Relaxed structures: Si0.0625Ge0.90625Sn0.03125/Si on Si(001)

Each layer is strained to the substrate's lattice, and an alloy is one quasirandom cell.

Bulk Si0.0625Ge0.90625Sn0.03125, strained in its (001) plane (29 Ge, 2 Si and 1 Sn atoms), relaxed in r2SCAN+rVV10:
32
Lattice="7.682 0 0 0 7.682 0 0 0 11.6677" pbc="T T T"
Ge 3.828 3.888 0.727
Ge 0.014 3.861 0.754
Ge 3.801 7.634 0.752
Ge 0.041 7.659 0.778
Ge 5.756 3.846 2.184
Ge 1.927 3.861 2.203
Si 1.927 7.663 2.201
Ge 5.757 7.676 2.185
Ge 1.925 1.894 3.614
Ge 5.757 1.921 3.641
Ge 1.922 5.79 3.62
Ge 5.761 5.761 3.65
Ge 0.006 1.917 5.096
Ge 3.834 1.917 5.097
Ge 0.024 5.765 5.074
Ge 3.818 5.765 5.077
Ge 0.026 3.86 6.539
Ge 3.814 3.856 6.535
Ge 0.022 7.663 6.544
Ge 3.819 7.668 6.54
Ge 5.758 3.93 7.941
Ge 5.758 7.594 7.94
Ge 1.923 3.844 8.037
Ge 1.923 7.68 8.036
Ge 1.921 1.92 9.496
Sn 5.764 1.917 9.482
Ge 1.946 5.762 9.505
Ge 5.732 5.766 9.495
Ge -0.001 5.766 10.939
Si 3.837 5.767 10.938
Ge 0.085 1.914 11.032
Ge 3.759 1.915 11.03

A superlattice of the two layers (44 Ge, 51 Si and 1 Sn atoms), relaxed in r2SCAN:
96
Lattice="7.682 0 0 0 7.682 0 0 0 33.7975" pbc="T T T"
Ge 0.023 0.005 0.735
Ge 3.818 0.006 0.737
Ge 3.845 3.836 0.71
Ge 7.678 3.836 0.708
Si 1.919 0.013 2.161
Ge 5.762 0.002 2.181
Ge 1.919 3.828 2.16
Ge 5.762 3.84 2.179
Ge 1.917 1.894 3.612
Ge 5.764 1.921 3.643
Ge 1.92 5.789 3.557
Ge 5.762 5.761 3.636
Ge 0.035 5.765 5.048
Ge 3.806 5.765 5.048
Ge 0.007 1.917 5.1
Ge 3.833 1.917 5.088
Ge 0.029 3.867 6.532
Ge 3.811 3.86 6.523
Ge 0.025 7.656 6.537
Ge 3.815 7.663 6.527
Ge 5.757 3.933 7.935
Ge 5.757 7.59 7.934
Ge 1.925 3.845 8.036
Ge 1.925 7.678 8.034
Ge 1.923 1.92 9.498
Sn 5.765 1.916 9.483
Ge 1.947 5.762 9.507
Ge 5.731 5.766 9.497
Ge 0 5.766 10.943
Si 3.837 5.766 10.943
Ge 0.088 1.914 11.041
Ge 3.758 1.915 11.04
Ge 0.019 3.865 12.434
Ge 3.824 3.892 12.407
Ge 3.797 7.629 12.431
Ge 0.045 7.655 12.459
Ge 5.756 3.848 13.86
Ge 1.928 3.875 13.896
Si 1.928 7.65 13.894
Ge 5.756 7.674 13.86
Ge 1.929 1.894 15.287
Ge 5.754 1.92 15.311
Ge 1.923 5.791 15.349
Ge 5.761 5.762 15.329
Ge 0.007 1.916 16.761
Ge 3.836 1.916 16.776
Ge 3.847 5.766 16.798
Ge 7.678 5.766 16.795
Si 3.844 0.005 18.192
Si 7.679 0.008 18.186
Si 0.004 3.833 18.176
Si 3.838 3.836 18.183
Si 1.919 0.003 19.538
Si 5.763 0.006 19.543
Si 1.919 3.838 19.537
Si 5.763 3.835 19.531
Si 1.92 1.921 20.9
Si 5.762 1.923 20.901
Si 1.919 5.761 20.894
Si 5.763 5.759 20.892
Si 0 1.921 22.258
Si 3.841 1.921 22.257
Si -0.001 5.761 22.254
Si 3.842 5.761 22.251
Si 0 3.842 23.614
Si 3.841 3.842 23.613
Si 0 7.681 23.613
Si 3.841 7.681 23.612
Si 1.921 -0.001 24.972
Si 5.761 0 24.971
Si 1.921 3.842 24.972
Si 5.761 3.841 24.971
Si 1.92 1.921 26.33
Si 5.761 1.921 26.329
Si 1.92 5.761 26.331
Si 5.761 5.761 26.33
Si 3.841 1.922 27.689
Si 7.681 1.922 27.688
Si 3.841 5.76 27.688
Si 7.681 5.76 27.688
Si 0 0 29.044
Si 3.84 -0.001 29.044
Si 3.843 3.842 29.049
Si 7.68 3.841 29.049
Si 1.92 -0.001 30.402
Si 1.92 3.842 30.404
Si 5.761 3.843 30.413
Si 5.761 7.681 30.4
Si 1.92 1.92 31.76
Si 5.761 1.913 31.762
Si 1.92 5.763 31.763
Si 5.761 5.769 31.77
Si 0 1.914 33.112
Si 3.841 1.914 33.113
Si 0.003 5.768 33.121
Si 3.838 5.768 33.121
